Relaxed structures from a DFT study of the reaction GeCl4(g) → GeCl3* + Cl* (dissociative adsorption; the two halves go to facing atoms of two dimer rows) at whichever two nearby dimer atoms give the lowest path (bare Ge and bare Ge) on clean Ge(001)-2×1

They can include metastable forms and reference structures, such as a clean host or a free molecule. Learned potentials proposed many of the starting structures, and made any amorphous part.

A slab (Cl4Ge113H32), relaxed in r2SCAN+rVV10 with the first 64 atoms held:
149
Lattice="16.001 0 0 0 16.001 0 0 0 27.5" pbc="T T F"
H 2 0.829 6
H 6 0.829 6
H 10.001 0.829 6
H 14.001 0.829 6
H 2 3.171 6
H 6 3.171 6
H 10.001 3.171 6
H 14.001 3.171 6
H 2 4.829 6
H 6 4.829 6
H 10.001 4.829 6
H 14.001 4.829 6
H 2 7.171 6
H 6 7.171 6
H 10.001 7.171 6
H 14.001 7.171 6
H 2 8.83 6
H 6 8.83 6
H 10.001 8.83 6
H 14.001 8.83 6
H 2 11.172 6
H 6 11.172 6
H 10.001 11.172 6
H 14.001 11.172 6
H 2 12.83 6
H 6 12.83 6
H 10.001 12.83 6
H 14.001 12.83 6
H 2 15.172 6
H 6 15.172 6
H 10.001 15.172 6
H 14.001 15.172 6
Ge 2 2 7
Ge 6 2 7
Ge 10.001 2 7
Ge 14.001 2 7
Ge 2 6 7
Ge 6 6 7
Ge 10.001 6 7
Ge 14.001 6 7
Ge 2 10.001 7
Ge 6 10.001 7
Ge 10.001 10.001 7
Ge 14.001 10.001 7
Ge 2 14.001 7
Ge 6 14.001 7
Ge 10.001 14.001 7
Ge 14.001 14.001 7
Ge 0 2 8.414
Ge 4 2 8.414
Ge 8.001 2 8.414
Ge 12.001 2 8.414
Ge 0 6 8.414
Ge 4 6 8.414
Ge 8.001 6 8.414
Ge 12.001 6 8.414
Ge 0 10.001 8.414
Ge 4 10.001 8.414
Ge 8.001 10.001 8.414
Ge 12.001 10.001 8.414
Ge 0 14.001 8.414
Ge 4 14.001 8.414
Ge 8.001 14.001 8.414
Ge 12.001 14.001 8.414
Ge 4.052 0.001 9.828
Ge 15.978 0.006 9.825
Ge 4.021 4.003 9.829
Ge 7.953 3.997 9.823
Ge 12.007 3.997 9.825
Ge 15.938 4.002 9.825
Ge 4.051 7.998 9.819
Ge 7.991 8.001 9.824
Ge 12.065 7.996 9.819
Ge 15.982 8.002 9.825
Ge 4.01 11.999 9.826
Ge 7.947 12.003 9.817
Ge 12.029 12.01 9.81
Ge 15.948 11.999 9.827
Ge 7.982 15.998 9.829
Ge 12.054 15.996 9.831
Ge 2.016 0.008 11.148
Ge 1.97 4.005 11.148
Ge 2.021 8.03 11.147
Ge 10.04 7.974 11.142
Ge 9.992 12.001 11.12
Ge 9.974 4.005 11.163
Ge 1.97 12.013 11.164
Ge 10.023 15.99 11.163
Ge 5.989 3.992 11.323
Ge 13.965 3.992 11.323
Ge 6.017 7.989 11.312
Ge 14.028 8.002 11.331
Ge 5.978 12.01 11.311
Ge 13.974 12.013 11.322
Ge 6.022 15.998 11.331
Ge 14.023 15.999 11.335
Ge 1.991 2.014 12.548
Ge 10.001 1.992 12.543
Ge 1.997 6.028 12.522
Ge 10.043 10.004 12.472
Ge 2.007 14.022 12.535
Ge 9.981 13.969 12.549
Ge 9.972 5.994 12.56
Ge 2.039 10.001 12.567
Ge 6.022 9.999 12.74
Ge 6.005 1.997 12.792
Ge 13.994 1.997 12.795
Ge 6.067 5.991 12.779
Ge 13.965 5.989 12.778
Ge 13.998 10.018 12.778
Ge 5.956 13.998 12.792
Ge 14.013 14.002 12.802
Ge 8.144 10.036 13.972
Ge 3.923 1.83 14.136
Ge 11.908 1.88 14.14
Ge 0.078 2.108 14.14
Ge 8.085 2.131 14.137
Ge 0.06 5.835 14.097
Ge 3.958 5.974 14.059
Ge 11.898 6.147 14.135
Ge 11.913 9.834 14.112
Ge 3.967 10.075 14.11
Ge 0.079 10.202 14.118
Ge 0.102 13.858 14.139
Ge 8.038 13.892 14.127
Ge 3.866 14.108 14.11
Ge 11.906 14.132 14.136
Ge 8.117 5.906 14.172
Ge 8.981 0.002 14.937
Ge 2.98 3.922 14.943
Ge 11 4.014 14.912
Ge 0.753 8.015 14.91
Ge 11.081 11.976 14.938
Ge 1.01 15.986 14.913
Ge 3.251 8.012 15.226
Ge 8.899 8.03 15.182
Ge 3.139 12.078 15.301
Ge 8.615 11.911 15.533
Ge 11.375 0 15.748
Ge 0.585 3.994 15.75
Ge 3.393 15.968 15.744
Ge 8.62 4.002 15.751
Ge 11.409 8.006 15.779
Ge 0.606 12.015 15.806
Ge 6.744 10.701 17.063
Cl 7.971 8.401 17.276
Cl 4.14 12.224 17.299
Cl 3.748 7.981 17.353
Cl 7.237 11.277 19.113

A slab (Cl4Ge113H35, net moment 1 μB), relaxed in r2SCAN+rVV10 with the first 64 atoms held:
152
Lattice="16.001 0 0 0 16.001 0 0 0 27.5" pbc="T T F"
H 2 0.829 6
H 6 0.829 6
H 10.001 0.829 6
H 14.001 0.829 6
H 2 3.171 6
H 6 3.171 6
H 10.001 3.171 6
H 14.001 3.171 6
H 2 4.829 6
H 6 4.829 6
H 10.001 4.829 6
H 14.001 4.829 6
H 2 7.171 6
H 6 7.171 6
H 10.001 7.171 6
H 14.001 7.171 6
H 2 8.83 6
H 6 8.83 6
H 10.001 8.83 6
H 14.001 8.83 6
H 2 11.172 6
H 6 11.172 6
H 10.001 11.172 6
H 14.001 11.172 6
H 2 12.83 6
H 6 12.83 6
H 10.001 12.83 6
H 14.001 12.83 6
H 2 15.172 6
H 6 15.172 6
H 10.001 15.172 6
H 14.001 15.172 6
Ge 2 2 7
Ge 6 2 7
Ge 10.001 2 7
Ge 14.001 2 7
Ge 2 6 7
Ge 6 6 7
Ge 10.001 6 7
Ge 14.001 6 7
Ge 2 10.001 7
Ge 6 10.001 7
Ge 10.001 10.001 7
Ge 14.001 10.001 7
Ge 2 14.001 7
Ge 6 14.001 7
Ge 10.001 14.001 7
Ge 14.001 14.001 7
Ge 0 2 8.414
Ge 4 2 8.414
Ge 8.001 2 8.414
Ge 12.001 2 8.414
Ge 0 6 8.414
Ge 4 6 8.414
Ge 8.001 6 8.414
Ge 12.001 6 8.414
Ge 0 10.001 8.414
Ge 4 10.001 8.414
Ge 8.001 10.001 8.414
Ge 12.001 10.001 8.414
Ge 0 14.001 8.414
Ge 4 14.001 8.414
Ge 8.001 14.001 8.414
Ge 12.001 14.001 8.414
Ge 4.049 0.001 9.836
Ge 7.983 0.002 9.835
Ge 12.061 0.001 9.823
Ge 4.02 3.997 9.83
Ge 7.943 4 9.829
Ge 12.031 3.996 9.823
Ge 15.976 4.003 9.84
Ge 4.035 7.998 9.827
Ge 7.977 7.996 9.819
Ge 12.04 7.999 9.818
Ge 15.967 7.993 9.809
Ge 4.026 12.003 9.812
Ge 7.949 12.006 9.818
Ge 12.014 12.006 9.815
Ge 15.946 12.009 9.808
Ge 15.995 15.998 9.831
Ge 9.985 3.998 11.135
Ge 1.99 7.954 11.137
Ge 10.013 7.997 11.147
Ge 1.98 12.015 11.114
Ge 9.979 12 11.141
Ge 2.025 0.013 11.184
Ge 10.036 0.004 11.156
Ge 2.006 3.999 11.193
Ge 6.02 0.015 11.344
Ge 14.029 0.016 11.325
Ge 5.972 3.996 11.342
Ge 13.994 3.993 11.323
Ge 6.014 7.979 11.318
Ge 14.007 7.986 11.308
Ge 5.981 12.014 11.316
Ge 13.98 12.018 11.304
Ge 1.921 9.993 12.421
Ge 10.003 2.008 12.545
Ge 9.976 5.987 12.513
Ge 9.952 10.008 12.513
Ge 2.033 13.984 12.536
Ge 10.001 13.995 12.538
Ge 2.043 2.003 12.596
Ge 2.008 5.998 12.584
Ge 6.047 9.996 12.74
Ge 13.982 10.012 12.731
Ge 5.98 2.006 12.826
Ge 14.032 2.004 12.804
Ge 6.017 5.998 12.814
Ge 14.054 5.991 12.777
Ge 6.009 14.007 12.796
Ge 13.989 14.01 12.775
Ge 3.865 9.97 13.88
Ge 0.075 10.008 14.029
Ge 11.931 1.87 14.131
Ge 8.083 2.143 14.138
Ge 0.129 5.853 14.135
Ge 8.121 5.869 14.116
Ge 11.931 6.015 14.051
Ge 11.9 9.989 14.056
Ge 8.103 10.123 14.127
Ge 8.092 13.877 14.137
Ge 0.095 14.015 14.083
Ge 11.915 14.149 14.14
Ge 3.922 14.175 14.139
Ge 3.904 1.958 14.19
Ge 0.102 2.205 14.174
Ge 3.925 5.906 14.166
Ge 8.989 0.014 14.914
Ge 1.057 0.098 14.941
Ge 10.968 3.957 14.948
Ge 10.953 12.057 14.944
Ge 3.225 11.992 15.069
Ge 3.135 8.047 15.213
Ge 8.71 7.993 15.215
Ge 0.622 7.975 15.255
Ge 11.208 7.996 15.304
Ge 0.729 11.991 15.313
Ge 3.132 3.957 15.443
Ge 11.38 0.014 15.744
Ge 3.43 0.028 15.757
Ge 0.558 4.043 15.845
Ge 8.579 4.013 15.767
Ge 8.565 11.996 15.764
H 0.165 8.031 16.717
H 11.735 8.009 16.746
H 0.319 11.976 16.791
Cl 4.161 11.356 17.218
Cl 8.08 7.991 17.312
Ge 3.541 9.059 17.49
Cl 1.769 9.439 18.668
Cl 5.019 8.487 18.927

A slab (Cl4Ge113H32), relaxed in r2SCAN+rVV10 with the first 64 atoms held:
149
Lattice="16.001 0 0 0 16.001 0 0 0 27.5" pbc="T T F"
H 2 0.829 6
H 6 0.829 6
H 10.001 0.829 6
H 14.001 0.829 6
H 2 3.171 6
H 6 3.171 6
H 10.001 3.171 6
H 14.001 3.171 6
H 2 4.829 6
H 6 4.829 6
H 10.001 4.829 6
H 14.001 4.829 6
H 2 7.171 6
H 6 7.171 6
H 10.001 7.171 6
H 14.001 7.171 6
H 2 8.83 6
H 6 8.83 6
H 10.001 8.83 6
H 14.001 8.83 6
H 2 11.172 6
H 6 11.172 6
H 10.001 11.172 6
H 14.001 11.172 6
H 2 12.83 6
H 6 12.83 6
H 10.001 12.83 6
H 14.001 12.83 6
H 2 15.172 6
H 6 15.172 6
H 10.001 15.172 6
H 14.001 15.172 6
Ge 2 2 7
Ge 6 2 7
Ge 10.001 2 7
Ge 14.001 2 7
Ge 2 6 7
Ge 6 6 7
Ge 10.001 6 7
Ge 14.001 6 7
Ge 2 10.001 7
Ge 6 10.001 7
Ge 10.001 10.001 7
Ge 14.001 10.001 7
Ge 2 14.001 7
Ge 6 14.001 7
Ge 10.001 14.001 7
Ge 14.001 14.001 7
Ge 0 2 8.414
Ge 4 2 8.414
Ge 8.001 2 8.414
Ge 12.001 2 8.414
Ge 0 6 8.414
Ge 4 6 8.414
Ge 8.001 6 8.414
Ge 12.001 6 8.414
Ge 0 10.001 8.414
Ge 4 10.001 8.414
Ge 8.001 10.001 8.414
Ge 12.001 10.001 8.414
Ge 0 14.001 8.414
Ge 4 14.001 8.414
Ge 8.001 14.001 8.414
Ge 12.001 14.001 8.414
Ge 4.051 -0.001 9.839
Ge 7.981 -0.001 9.837
Ge 12.066 -0.001 9.825
Ge 4.014 4.005 9.834
Ge 7.948 3.998 9.824
Ge 12.021 3.996 9.822
Ge 15.959 4.005 9.836
Ge 4.047 7.997 9.823
Ge 7.98 7.997 9.819
Ge 12.043 7.999 9.821
Ge 15.966 7.993 9.81
Ge 4.021 12.003 9.814
Ge 7.956 12.007 9.814
Ge 12.015 12.005 9.816
Ge 15.936 12.008 9.811
Ge -0.001 15.996 9.836
Ge 9.985 3.997 11.146
Ge 1.998 7.976 11.126
Ge 10.016 8 11.15
Ge 1.968 12.04 11.115
Ge 9.984 12.001 11.145
Ge 2.03 0.002 11.191
Ge 10.037 0.001 11.152
Ge 1.981 3.997 11.19
Ge 14.034 -0.001 11.329
Ge 5.98 3.978 11.325
Ge 13.981 3.978 11.322
Ge 6.019 7.987 11.321
Ge 14.012 7.993 11.315
Ge 5.988 12.029 11.299
Ge 13.97 12.021 11.311
Ge 6.018 0.001 11.35
Ge 1.948 10.007 12.424
Ge 10.004 2.002 12.547
Ge 9.966 5.999 12.524
Ge 9.955 10.002 12.524
Ge 10.005 13.998 12.54
Ge 2.035 2.004 12.584
Ge 2.028 6.029 12.589
Ge 2.028 13.983 12.574
Ge 6.061 10.024 12.719
Ge 14 10.009 12.744
Ge 5.984 1.997 12.821
Ge 14.032 1.99 12.802
Ge 6.04 5.977 12.78
Ge 14.02 5.987 12.769
Ge 5.998 13.995 12.813
Ge 14.022 14.003 12.796
Ge 3.903 10.045 13.878
Ge 11.934 1.855 14.131
Ge 8.084 2.133 14.137
Ge 3.969 5.845 14.125
Ge 8.111 5.857 14.119
Ge 11.92 6.027 14.078
Ge 11.914 9.973 14.075
Ge 8.096 10.141 14.119
Ge 0.084 10.179 14.063
Ge 0.102 13.854 14.144
Ge 8.093 13.869 14.134
Ge 11.928 14.144 14.131
Ge 3.903 1.922 14.169
Ge 0.111 2.125 14.161
Ge 0.079 5.773 14.152
Ge 3.919 14.105 14.184
Ge 8.99 0.003 14.915
Ge 10.973 3.944 14.935
Ge 0.771 7.989 14.869
Ge 10.966 12.054 14.933
Ge 1.022 15.986 14.902
Ge 3.276 8.017 15.071
Ge 3.035 11.971 15.116
Ge 8.639 8 15.207
Ge 3.171 3.922 15.431
Ge 11.177 8.001 15.359
Ge 3.389 0.007 15.732
Ge 11.381 0 15.743
Ge 0.6 3.964 15.828
Ge 8.589 4.002 15.765
Ge 0.552 11.969 15.781
Ge 8.58 11.997 15.764
Cl 7.831 8.018 17.248
Cl 4.018 11.125 17.349
Ge 3.38 8.904 17.383
Cl 1.323 9.063 18.093
Cl 4.516 8.204 19.053

A slab (Cl4Ge113H32), relaxed in r2SCAN+rVV10 with the first 64 atoms held:
149
Lattice="16.001 0 0 0 16.001 0 0 0 27.5" pbc="T T F"
H 2 0.829 6
H 6 0.829 6
H 10.001 0.829 6
H 14.001 0.829 6
H 2 3.171 6
H 6 3.171 6
H 10.001 3.171 6
H 14.001 3.171 6
H 2 4.829 6
H 6 4.829 6
H 10.001 4.829 6
H 14.001 4.829 6
H 2 7.171 6
H 6 7.171 6
H 10.001 7.171 6
H 14.001 7.171 6
H 2 8.83 6
H 6 8.83 6
H 10.001 8.83 6
H 14.001 8.83 6
H 2 11.172 6
H 6 11.172 6
H 10.001 11.172 6
H 14.001 11.172 6
H 2 12.83 6
H 6 12.83 6
H 10.001 12.83 6
H 14.001 12.83 6
H 2 15.172 6
H 6 15.172 6
H 10.001 15.172 6
H 14.001 15.172 6
Ge 2 2 7
Ge 6 2 7
Ge 10.001 2 7
Ge 14.001 2 7
Ge 2 6 7
Ge 6 6 7
Ge 10.001 6 7
Ge 14.001 6 7
Ge 2 10.001 7
Ge 6 10.001 7
Ge 10.001 10.001 7
Ge 14.001 10.001 7
Ge 2 14.001 7
Ge 6 14.001 7
Ge 10.001 14.001 7
Ge 14.001 14.001 7
Ge 0 2 8.414
Ge 4 2 8.414
Ge 8.001 2 8.414
Ge 12.001 2 8.414
Ge 0 6 8.414
Ge 4 6 8.414
Ge 8.001 6 8.414
Ge 12.001 6 8.414
Ge 0 10.001 8.414
Ge 4 10.001 8.414
Ge 8.001 10.001 8.414
Ge 12.001 10.001 8.414
Ge 0 14.001 8.414
Ge 4 14.001 8.414
Ge 8.001 14.001 8.414
Ge 12.001 14.001 8.414
Ge 4.049 0.004 9.816
Ge 7.979 0 9.821
Ge 15.985 0.002 9.82
Ge 4.016 4.001 9.831
Ge 7.942 4.001 9.832
Ge 12.013 3.995 9.827
Ge 15.939 4.001 9.825
Ge 4.05 7.997 9.819
Ge 7.981 8.001 9.825
Ge 12.055 8.006 9.832
Ge 15.987 7.999 9.824
Ge 4.011 12.001 9.822
Ge 7.956 12 9.824
Ge 12.041 12.004 9.81
Ge 15.944 12.001 9.824
Ge 12.056 15.996 9.829
Ge 2.025 0.003 11.145
Ge 1.968 4.005 11.149
Ge 10.006 11.99 11.124
Ge 10.013 0 11.153
Ge 9.975 3.999 11.158
Ge 2.029 7.998 11.15
Ge 10.013 7.984 11.159
Ge 1.972 11.996 11.151
Ge 6.015 0.024 11.311
Ge 14.033 0.007 11.325
Ge 5.976 4.016 11.343
Ge 13.97 4.004 11.327
Ge 6.014 7.976 11.316
Ge 14.032 7.995 11.324
Ge 5.98 11.996 11.314
Ge 13.981 11.999 11.333
Ge 2.001 2.002 12.536
Ge 2.001 6.001 12.548
Ge 2.002 9.997 12.544
Ge 10.074 10.017 12.524
Ge 2.002 14.002 12.53
Ge 10.075 13.974 12.519
Ge 10.013 1.992 12.556
Ge 9.983 5.986 12.551
Ge 5.944 14.014 12.743
Ge 5.992 2.008 12.796
Ge 14.008 2.004 12.788
Ge 6.008 6.008 12.827
Ge 13.981 5.999 12.79
Ge 5.946 9.986 12.754
Ge 14.001 9.99 12.783
Ge 14.021 14.013 12.782
Ge 8.066 9.904 14.01
Ge 3.907 1.882 14.135
Ge 11.932 1.892 14.143
Ge 0.088 2.136 14.132
Ge 8.075 2.183 14.146
Ge 0.068 5.872 14.122
Ge 8.12 5.909 14.132
Ge 11.904 6.167 14.137
Ge 11.931 9.818 14.129
Ge 0.076 10.132 14.122
Ge 0.097 13.874 14.127
Ge 3.9 14.138 14.138
Ge 8.043 14.061 14.05
Ge 11.941 14.15 14.117
Ge 3.912 6.147 14.154
Ge 3.905 9.857 14.155
Ge 0.989 0.007 14.917
Ge 9.086 0.104 14.924
Ge 3.011 4.016 14.925
Ge 11.013 4.029 14.904
Ge 0.965 8.001 14.901
Ge 3.019 11.996 14.92
Ge 8.921 11.977 14.899
Ge 11.435 11.99 15.184
Ge 8.922 7.962 15.256
Ge 0.615 4.01 15.745
Ge 8.633 4.042 15.748
Ge 0.621 11.999 15.744
Ge 3.381 0.012 15.754
Ge 11.456 0.001 15.76
Ge 3.345 8.001 15.78
Ge 11.442 8.008 15.831
Cl 6.293 9.956 17.248
Ge 7.571 8.176 17.288
Cl 11.785 12.007 17.344
Cl 6.182 6.522 17.545
Cl 8.648 8.316 19.147

A slab (Cl4Ge113H32), relaxed in r2SCAN+rVV10 with the first 64 atoms held:
149
Lattice="16.001 0 0 0 16.001 0 0 0 27.5" pbc="T T F"
H 2 0.829 6
H 6 0.829 6
H 10.001 0.829 6
H 14.001 0.829 6
H 2 3.171 6
H 6 3.171 6
H 10.001 3.171 6
H 14.001 3.171 6
H 2 4.829 6
H 6 4.829 6
H 10.001 4.829 6
H 14.001 4.829 6
H 2 7.171 6
H 6 7.171 6
H 10.001 7.171 6
H 14.001 7.171 6
H 2 8.83 6
H 6 8.83 6
H 10.001 8.83 6
H 14.001 8.83 6
H 2 11.172 6
H 6 11.172 6
H 10.001 11.172 6
H 14.001 11.172 6
H 2 12.83 6
H 6 12.83 6
H 10.001 12.83 6
H 14.001 12.83 6
H 2 15.172 6
H 6 15.172 6
H 10.001 15.172 6
H 14.001 15.172 6
Ge 2 2 7
Ge 6 2 7
Ge 10.001 2 7
Ge 14.001 2 7
Ge 2 6 7
Ge 6 6 7
Ge 10.001 6 7
Ge 14.001 6 7
Ge 2 10.001 7
Ge 6 10.001 7
Ge 10.001 10.001 7
Ge 14.001 10.001 7
Ge 2 14.001 7
Ge 6 14.001 7
Ge 10.001 14.001 7
Ge 14.001 14.001 7
Ge 0 2 8.414
Ge 4 2 8.414
Ge 8.001 2 8.414
Ge 12.001 2 8.414
Ge 0 6 8.414
Ge 4 6 8.414
Ge 8.001 6 8.414
Ge 12.001 6 8.414
Ge 0 10.001 8.414
Ge 4 10.001 8.414
Ge 8.001 10.001 8.414
Ge 12.001 10.001 8.414
Ge 0 14.001 8.414
Ge 4 14.001 8.414
Ge 8.001 14.001 8.414
Ge 12.001 14.001 8.414
Ge 4.048 0.006 9.813
Ge 7.982 0.001 9.82
Ge 12.072 0.006 9.814
Ge 15.988 0.003 9.82
Ge 4.016 3.999 9.834
Ge 7.945 3.998 9.838
Ge 12.002 3.994 9.835
Ge 15.933 4 9.827
Ge 4.057 7.998 9.823
Ge 7.985 8.007 9.834
Ge 12.054 8.005 9.833
Ge 15.985 8 9.826
Ge 4.007 11.997 9.817
Ge 7.949 11.999 9.819
Ge 12.042 11.993 9.807
Ge 15.947 11.999 9.822
Ge 2.025 0.008 11.144
Ge 10.039 0.04 11.12
Ge 1.964 4.003 11.148
Ge 2.028 7.999 11.149
Ge 10.006 11.977 11.11
Ge 9.969 3.994 11.183
Ge 10.027 7.988 11.175
Ge 1.971 12.001 11.15
Ge 6.009 0.029 11.305
Ge 14.034 0.013 11.323
Ge 5.976 4.004 11.347
Ge 13.962 3.999 11.332
Ge 6.019 7.98 11.33
Ge 14.027 7.987 11.331
Ge 5.97 11.99 11.306
Ge 13.981 11.994 11.328
Ge 10.058 13.998 12.421
Ge 1.988 2.003 12.54
Ge 1.993 6.002 12.544
Ge 1.995 10 12.539
Ge 2.004 14.008 12.529
Ge 9.969 1.984 12.583
Ge 9.963 5.992 12.566
Ge 9.969 10.029 12.553
Ge 5.93 14.013 12.717
Ge 5.992 1.999 12.812
Ge 13.979 2.001 12.799
Ge 6.008 5.997 12.825
Ge 13.974 5.992 12.804
Ge 5.95 9.994 12.769
Ge 14.006 9.99 12.789
Ge 14.025 14.006 12.769
Ge 8.095 14.036 13.859
Ge 3.899 1.87 14.135
Ge 0.071 2.13 14.132
Ge 0.07 5.868 14.131
Ge 3.907 6.132 14.14
Ge 11.884 6.124 14.146
Ge 11.917 9.79 14.128
Ge 3.896 9.861 14.143
Ge 8.037 9.908 14.085
Ge 0.086 10.123 14.134
Ge 0.097 13.875 14.125
Ge 3.901 14.136 14.133
Ge 11.925 14.187 14.068
Ge 11.897 1.861 14.154
Ge 8.067 2.114 14.184
Ge 8.102 5.898 14.153
Ge 0.986 0.007 14.919
Ge 3.003 4.003 14.923
Ge 10.973 3.992 14.913
Ge 0.983 7.99 14.921
Ge 3.021 11.999 14.923
Ge 11.254 11.998 14.888
Ge 8.754 12.035 15.086
Ge 8.938 15.97 15.097
Ge 8.839 7.945 15.341
Ge 0.611 4 15.746
Ge 0.619 12.002 15.749
Ge 3.38 0.001 15.757
Ge 8.604 4.01 15.753
Ge 3.374 7.995 15.767
Ge 11.381 7.976 15.799
Ge 11.416 15.975 15.778
Ge 7.863 12.807 17.246
Cl 7.821 8.091 17.291
Cl 7.936 15.117 17.329
Cl 5.725 12.487 17.376
Cl 8.685 12.324 19.164

A slab (Cl4Ge113H32), relaxed in r2SCAN+rVV10 with the first 64 atoms held:
149
Lattice="16.001 0 0 0 16.001 0 0 0 27.5" pbc="T T F"
H 2 0.829 6
H 6 0.829 6
H 10.001 0.829 6
H 14.001 0.829 6
H 2 3.171 6
H 6 3.171 6
H 10.001 3.171 6
H 14.001 3.171 6
H 2 4.829 6
H 6 4.829 6
H 10.001 4.829 6
H 14.001 4.829 6
H 2 7.171 6
H 6 7.171 6
H 10.001 7.171 6
H 14.001 7.171 6
H 2 8.83 6
H 6 8.83 6
H 10.001 8.83 6
H 14.001 8.83 6
H 2 11.172 6
H 6 11.172 6
H 10.001 11.172 6
H 14.001 11.172 6
H 2 12.83 6
H 6 12.83 6
H 10.001 12.83 6
H 14.001 12.83 6
H 2 15.172 6
H 6 15.172 6
H 10.001 15.172 6
H 14.001 15.172 6
Ge 2 2 7
Ge 6 2 7
Ge 10.001 2 7
Ge 14.001 2 7
Ge 2 6 7
Ge 6 6 7
Ge 10.001 6 7
Ge 14.001 6 7
Ge 2 10.001 7
Ge 6 10.001 7
Ge 10.001 10.001 7
Ge 14.001 10.001 7
Ge 2 14.001 7
Ge 6 14.001 7
Ge 10.001 14.001 7
Ge 14.001 14.001 7
Ge 0 2 8.414
Ge 4 2 8.414
Ge 8.001 2 8.414
Ge 12.001 2 8.414
Ge 0 6 8.414
Ge 4 6 8.414
Ge 8.001 6 8.414
Ge 12.001 6 8.414
Ge 0 10.001 8.414
Ge 4 10.001 8.414
Ge 8.001 10.001 8.414
Ge 12.001 10.001 8.414
Ge 0 14.001 8.414
Ge 4 14.001 8.414
Ge 8.001 14.001 8.414
Ge 12.001 14.001 8.414
Ge 4.066 0 9.825
Ge 7.998 0.003 9.836
Ge 12.061 0.001 9.831
Ge 15.988 0.001 9.829
Ge 4.015 3.998 9.822
Ge 7.933 3.995 9.819
Ge 12.016 3.996 9.819
Ge 15.948 3.996 9.818
Ge 4.061 8.001 9.826
Ge 7.97 8.005 9.817
Ge 12.045 8.001 9.823
Ge 15.993 8.002 9.822
Ge 4.017 12.001 9.824
Ge 7.942 12.001 9.827
Ge 12.018 12.003 9.822
Ge 15.948 12.002 9.822
Ge 2.035 -0.001 11.147
Ge 1.974 3.997 11.144
Ge 9.969 3.987 11.126
Ge 2.032 7.999 11.15
Ge 10.006 8.011 11.136
Ge 1.975 11.998 11.147
Ge 9.98 12.002 11.147
Ge 10.042 0.011 11.177
Ge 6.033 0.001 11.335
Ge 14.028 0.004 11.338
Ge 5.967 3.999 11.328
Ge 13.98 3.985 11.313
Ge 6.024 8.001 11.338
Ge 14.023 8.003 11.309
Ge 5.972 12 11.333
Ge 13.978 12.012 11.321
Ge 2.003 2 12.538
Ge 1.995 5.994 12.532
Ge 9.93 5.99 12.471
Ge 2.002 10 12.539
Ge 9.965 10.007 12.528
Ge 2.003 13.999 12.534
Ge 10.006 2.024 12.572
Ge 9.996 13.994 12.551
Ge 14.04 5.994 12.746
Ge 6.002 2.002 12.794
Ge 14.003 2.005 12.804
Ge 5.994 5.993 12.793
Ge 6.001 10.007 12.8
Ge 14.04 10.004 12.765
Ge 5.999 14.001 12.795
Ge 14.009 14.002 12.799
Ge 11.893 5.989 13.952
Ge 3.915 1.876 14.133
Ge 0.091 2.135 14.135
Ge 8.095 5.847 14.1
Ge 0.093 5.871 14.127
Ge 3.905 6.132 14.13
Ge 3.912 9.867 14.138
Ge 11.935 10.021 14.066
Ge 0.097 10.128 14.136
Ge 8.1 10.138 14.123
Ge 0.095 13.87 14.134
Ge 8.082 13.874 14.145
Ge 3.911 14.128 14.133
Ge 11.921 14.149 14.142
Ge 11.925 1.886 14.172
Ge 8.078 2.149 14.152
Ge 0.991 0.003 14.917
Ge 8.983 0.013 14.914
Ge 3.007 4.004 14.92
Ge 0.978 7.997 14.931
Ge 3.008 11.998 14.92
Ge 10.976 3.986 15.014
Ge 10.955 12.071 14.968
Ge 8.637 7.984 15.203
Ge 11.15 7.978 15.17
Ge 3.38 0.002 15.744
Ge 11.369 0.006 15.753
Ge 0.611 4.008 15.756
Ge 8.554 4.025 15.793
Ge 3.38 7.997 15.764
Ge 0.617 11.999 15.754
Ge 8.567 11.996 15.775
Cl 14.333 7.662 17.188
Ge 12.162 7.485 17.324
Cl 8.084 7.948 17.322
Cl 11.836 5.366 17.796
Cl 11.613 8.561 19.091
